Relaxed point defects in W5Re2C7 (C2)

Each is one defect in a periodic cell, named by the atoms that it adds and removes. Nearby atoms may have rearranged, and its site needn't be the most stable one. Unless it was free, the lattice is the bulk crystal's, which may come from another functional.

One C vacancy (C41Re12W30), relaxed in r2SCAN:
83
Lattice="-0.9017 -5.0255 8.0366 7.1161 7.5383 -0.0015 -7.1161 7.5383 0.0015" pbc="T T T"
W 0 -0.001 0.002
W -0.006 5.003 0.049
C 2.001 4.195 0.318
C -5.118 6.704 0.288
C 2.002 9.214 0.282
W 4.01 5.023 0.566
W -3.119 7.542 0.571
W 4.005 10.057 0.581
C -1.111 1.698 0.876
C -1.128 6.674 0.882
C -1.117 11.722 0.862
W 0.889 7.526 1.149
W 0.886 12.566 1.147
W 0.904 2.519 1.154
C -4.249 4.184 1.436
C 2.91 6.714 1.427
C -4.219 9.216 1.431
Re -2.29 5.05 1.717
Re 4.894 7.545 1.724
Re -2.219 10.05 1.727
C -0.226 -0.829 2.011
C -0.226 9.209 2.007
Re 1.839 5.048 2.302
Re -5.345 7.546 2.298
Re 1.767 10.049 2.29
C -3.35 1.677 2.591
C 3.798 4.184 2.583
C -3.363 6.714 2.593
W -1.357 2.515 2.874
W 5.779 5.029 2.87
W -1.341 7.526 2.867
C 0.66 1.697 3.15
C 0.675 6.672 3.134
C 0.666 11.724 3.156
W 2.659 2.519 3.438
W 2.667 7.539 3.447
W -4.46 5.023 3.452
C -2.453 4.192 3.701
C 4.667 6.705 3.736
C -2.452 9.215 3.733
W -0.451 0.001 4.024
W -0.445 4.998 3.967
W -0.452 10.044 4.019
C 1.546 4.194 4.28
C -5.572 6.708 4.311
C 1.549 9.212 4.305
W -3.568 2.518 4.589
W 3.555 5.025 4.594
W -3.569 7.539 4.592
C -1.575 1.668 4.889
C 5.547 4.187 4.889
C -1.573 6.679 4.875
W 0.434 2.519 5.164
W -6.682 5.029 5.176
W 0.437 7.53 5.159
C 2.443 1.678 5.45
C -4.679 4.187 5.455
C 2.44 6.697 5.453
Re -2.678 0.005 5.748
Re 4.441 2.516 5.742
Re -2.677 5.023 5.732
C -0.673 -0.821 6.048
C -0.682 4.196 6.01
C -0.675 9.213 6.026
Re 1.324 0.003 6.323
Re -5.794 2.515 6.316
Re 1.325 5.027 6.306
C -3.796 1.673 6.605
C 3.324 4.191 6.605
C -3.793 6.699 6.6
W -1.787 -2.501 6.9
W -1.792 2.507 6.889
W -1.786 7.534 6.88
C 0.222 -3.355 7.177
C 0.219 1.658 7.174
C 0.217 6.693 7.163
W -4.908 -0.002 7.464
W 2.215 2.513 7.462
W -4.902 5.031 7.469
C 4.219 1.68 7.747
C -2.902 4.189 7.746
C -2.898 -0.829 7.78
W -0.901 5.017 8.03
